Relaxed structures: P42/mmc PtS(112) on Pnma Sr2Si(001)

1 cell of PtS(112) on 1 of Sr2Si(001), with [1-10] along [010]; the film is strained by +4.2% and +3.0% in the plane and −5.1% along its normal. The learned potential PET-MAD placed the film on the substrate, for up to three pairs of terminations. DFT then relaxed up to 6 Å on each side of the interface, with the rest of the substrate held and the rest of the film rigid, and the same atoms of each slab alone.

The interface (24 Pt, 24 S, 10 Si and 20 Sr atoms), relaxed in r2SCAN+rVV10:
78
Lattice="5.1204 0 0 0 8.0908 0 0 0 57.6" pbc="T T F"
Sr 3.841 3.73 7.035
Sr 1.273 7.057 7.667
Si 1.279 2.076 7.816
Sr 3.838 1.156 9.403
Si 3.834 6.065 9.456
Sr 1.278 4.011 10.247
Sr 1.283 8.001 11.7
Si 3.84 2.051 12.408
Sr 3.84 5.275 12.645
Sr 1.28 2.816 14.133
Si 1.28 6.04 14.37
Sr 3.84 0.155 15.065
Sr 3.84 4.2 16.492
Si 1.28 1.994 17.188
Sr 1.28 6.861 17.424
Sr 3.84 1.23 18.913
Si 3.84 6.096 19.15
Sr 1.28 3.891 19.845
Sr 1.28 7.936 21.272
Si 3.84 2.051 21.968
Sr 3.84 5.275 22.204
Sr 1.28 2.816 23.693
Si 1.28 6.04 23.93
Sr 3.867 0.138 24.616
Sr 3.81 3.955 26.035
Si 1.238 1.916 26.683
Sr 1.324 6.813 27.122
Si 3.83 5.803 28.603
Sr 3.824 1.023 28.69
Sr 1.384 3.763 29.619
S 1.038 0.398 30.298
Pt 2.493 6.659 30.406
S 3.898 4.821 30.647
Pt 2.606 1.661 31.287
Pt 0.126 0.259 32.496
Pt 0.195 4.424 32.511
S 1.365 6.411 32.523
S 4.221 2.377 32.628
Pt 2.807 1.985 34.43
S 1.582 3.996 34.367
Pt 2.752 6.027 34.368
S 3.966 8.043 34.4
S 1.384 1.526 36.193
Pt 0.199 3.55 36.193
S 4.135 5.573 36.194
Pt 0.2 7.594 36.194
Pt 2.76 1.089 38.013
S 3.944 3.112 38.013
Pt 2.759 5.137 38.013
S 1.575 7.16 38.013
S 4.135 0.655 39.833
Pt 0.2 2.676 39.833
S 1.384 4.699 39.832
Pt 0.199 6.723 39.832
Pt 2.759 0.219 41.651
S 1.575 2.241 41.652
Pt 2.76 4.262 41.652
S 3.944 6.285 41.651
Pt 0.199 1.805 43.471
S 4.135 3.828 43.471
Pt 0.2 5.848 43.471
S 1.384 7.872 43.471
S 3.944 1.367 45.29
Pt 2.759 3.391 45.29
S 1.575 5.414 45.291
Pt 2.76 7.435 45.291
Pt 0.246 0.917 47.052
S 1.356 2.964 47.086
Pt 0.154 4.963 47.054
S 4.164 7.008 47.085
S 1.629 0.487 48.881
S 3.889 4.531 48.882
Pt 2.665 2.56 49.01
Pt 2.854 6.608 49.01
Pt 0.42 3.88 50.266
Pt 5.096 7.926 50.264
S 4.257 1.944 50.604
S 1.259 5.992 50.599

The strained slab of P42/mmc PtS(112) alone (24 Pt and 24 S atoms), relaxed in r2SCAN+rVV10:
48
Lattice="5.1204 0 0 0 8.0908 0 0 0 33.6" pbc="T T F"
S 1.669 0.946 6.876
S 3.859 4.991 6.876
Pt 2.614 3.002 7.175
Pt 2.914 7.048 7.175
Pt 0.139 0.397 8.554
Pt 0.269 4.443 8.554
S 4.181 2.467 8.654
S 1.346 6.512 8.653
S 3.923 0 10.452
Pt 2.821 2.049 10.483
S 1.605 4.046 10.452
Pt 2.707 6.095 10.483
S 1.388 1.585 12.251
Pt 0.203 3.61 12.251
S 4.139 5.632 12.251
Pt 0.204 7.653 12.251
Pt 2.764 1.148 14.071
S 3.948 3.172 14.07
Pt 2.763 5.196 14.07
S 1.579 7.218 14.071
S 4.139 0.714 15.89
Pt 0.204 2.735 15.89
S 1.388 4.758 15.89
Pt 0.203 6.782 15.889
Pt 2.763 0.278 17.709
S 1.579 2.3 17.709
Pt 2.764 4.321 17.709
S 3.948 6.344 17.709
Pt 0.203 1.864 19.528
S 4.139 3.887 19.529
Pt 0.204 5.907 19.529
S 1.388 7.931 19.528
S 3.948 1.426 21.348
Pt 2.763 3.45 21.348
S 1.579 5.473 21.348
Pt 2.764 7.494 21.348
Pt 0.25 0.976 23.11
S 1.36 3.023 23.144
Pt 0.158 5.022 23.112
S 4.168 7.067 23.142
S 1.633 0.546 24.939
S 3.893 4.59 24.939
Pt 2.669 2.619 25.067
Pt 2.858 6.667 25.067
Pt 0.424 3.939 26.323
Pt 5.1 7.985 26.321
S 4.261 2.003 26.662
S 1.263 6.051 26.656
